Relaxed surfaces of CaPt2 (Fd-3m)

Miller indices refer to the conventional cell with roughly a = 7.7 Å. A slab's termination, or an adsorbate's site, needn't be the most stable one. Unless it was free, the lattice is the bulk crystal's, which may come from another functional.

A (111) slab with Pt3 beyond the crystal's formula (Ca6Pt15), relaxed in r2SCAN+rVV10:
21
Lattice="5.3886 0 0 -2.6943 4.6667 0 0 0 28.2193" pbc="T T F"
Pt 1.347 0.764 7.639
Pt -0.012 3.118 7.639
Pt 2.707 3.118 7.639
Ca 4.041 0.778 8.858
Pt 1.347 2.333 9.783
Ca -1.347 3.889 10.214
Pt -0.009 1.55 11.912
Pt 2.704 1.55 11.912
Pt 1.347 3.9 11.912
Ca -1.347 3.889 13.561
Pt 4.041 0.778 14.11
Ca 1.347 2.333 14.658
Pt 2.704 0.005 16.308
Pt 5.379 0.005 16.308
Pt 4.041 2.323 16.308
Ca 1.347 2.333 18.005
Pt -1.347 3.889 18.436
Ca 4.041 0.778 19.362
Pt 1.347 0.792 20.581
Pt 0.012 3.104 20.581
Pt 2.682 3.104 20.581

A (111) slab with Pt2 beyond the crystal's formula (Ca10Pt22), relaxed in r2SCAN+rVV10:
32
Lattice="5.3886 0 0 0 9.3333 0 0 0 27.1194" pbc="T T F"
Ca 4.041 5.465 7.754
Pt 0.002 3.182 9.246
Pt 2.692 3.182 9.246
Pt 1.347 5.448 9.194
Pt 2.725 7.747 9.248
Pt 5.358 7.747 9.248
Pt 4.041 0.757 9.269
Ca 1.347 0.775 10.483
Ca 4.041 5.464 10.913
Pt 4.041 2.346 11.385
Pt 1.347 6.983 11.403
Ca 1.347 3.853 11.902
Ca 4.041 8.603 11.892
Pt 0.005 1.545 13.528
Pt 2.689 1.545 13.528
Pt 4.041 3.889 13.56
Pt 0.005 6.233 13.591
Pt 2.689 6.233 13.591
Pt 1.347 8.556 13.56
Ca 1.347 3.925 15.217
Ca 4.041 8.508 15.228
Pt 1.347 0.795 15.716
Pt 4.041 5.431 15.735
Ca 4.041 2.314 16.206
Ca 1.347 7.003 16.636
Pt 2.725 0.031 17.871
Pt 5.358 0.031 17.871
Pt 1.347 2.33 17.925
Pt 0.002 4.595 17.873
Pt 2.692 4.595 17.873
Pt 4.041 7.021 17.85
Ca 4.041 2.313 19.366

A (111) slab with CaPt beyond the crystal's formula (Ca6Pt11), relaxed in r2SCAN+rVV10:
17
Lattice="5.3886 0 0 -2.6943 4.6667 0 0 0 27.1194" pbc="T T F"
Ca 4.041 0.778 7.717
Pt 1.347 0.758 9.188
Pt -0.017 3.121 9.188
Pt 2.711 3.121 9.188
Ca 4.041 0.778 10.888
Pt 1.347 2.333 11.361
Ca -1.347 3.889 11.908
Pt 0 1.556 13.56
Pt 2.694 1.556 13.56
Pt 1.347 3.889 13.56
Ca -1.347 3.889 15.211
Pt 4.041 0.778 15.758
Ca 1.347 2.333 16.232
Pt -1.347 2.353 17.932
Pt -2.677 4.657 17.932
Pt -0.017 4.657 17.932
Ca 1.347 2.333 19.402

A (111) slab with Ca3 beyond the crystal's formula (Ca14Pt22), relaxed in r2SCAN+rVV10:
36
Lattice="5.3886 0 0 0 9.3333 0 0 0 29.3193" pbc="T T F"
Ca 1.347 0.894 7.772
Ca 1.347 4.245 8.825
Ca 4.041 8.183 8.756
Pt 2.724 1.615 10.137
Pt 5.358 1.615 10.137
Pt 1.347 8.562 10.13
Pt 4.041 3.903 10.328
Pt 0.018 6.266 10.419
Pt 2.677 6.266 10.419
Ca 4.041 8.606 11.928
Ca 1.347 3.866 12.002
Pt 1.347 0.807 12.366
Pt 4.041 5.394 12.542
Ca 4.041 2.341 13.007
Ca 1.347 7.012 13.043
Pt 0 0.011 14.578
Pt 2.694 0.011 14.578
Pt 1.347 2.333 14.66
Pt 0 4.656 14.742
Pt 2.694 4.656 14.742
Pt 4.041 7 14.66
Ca 4.041 2.325 16.312
Ca 1.347 6.988 16.276
Pt 4.041 8.606 16.777
Pt 1.347 3.859 16.953
Ca 1.347 0.801 17.317
Ca 4.041 5.394 17.391
Pt 0.018 7.734 18.9
Pt 2.677 7.734 18.9
Pt 4.041 0.764 18.991
Pt 2.724 3.051 19.182
Pt 5.358 3.051 19.182
Pt 1.347 5.438 19.189
Ca 1.347 0.422 20.494
Ca 4.041 5.817 20.563
Ca 1.347 3.773 21.547

A (111) slab with Ca2Pt beyond the crystal's formula (Ca8Pt13), relaxed in r2SCAN+rVV10:
21
Lattice="5.3886 0 0 -2.6943 4.6667 0 0 0 28.2193" pbc="T T F"
Ca 0.234 2.976 6.636
Pt 1.5 0.638 7.679
Pt 2.892 3.049 7.679
Ca 4.132 0.726 9.086
Pt 1.338 2.339 9.698
Ca -1.316 3.871 10.314
Pt -0.013 1.559 11.901
Pt 2.681 1.563 11.931
Pt 1.337 3.898 11.901
Ca -1.348 3.889 13.582
Pt 4.041 0.778 14.11
Ca 1.348 2.333 14.637
Pt -1.337 2.324 16.318
Pt -2.681 4.659 16.288
Pt 0.013 4.663 16.318
Ca 1.316 2.351 17.906
Pt -1.338 3.884 18.521
Ca 3.951 0.83 19.134
Pt 1.194 0.918 20.54
Pt 2.497 3.173 20.54
Ca -0.234 3.246 21.584
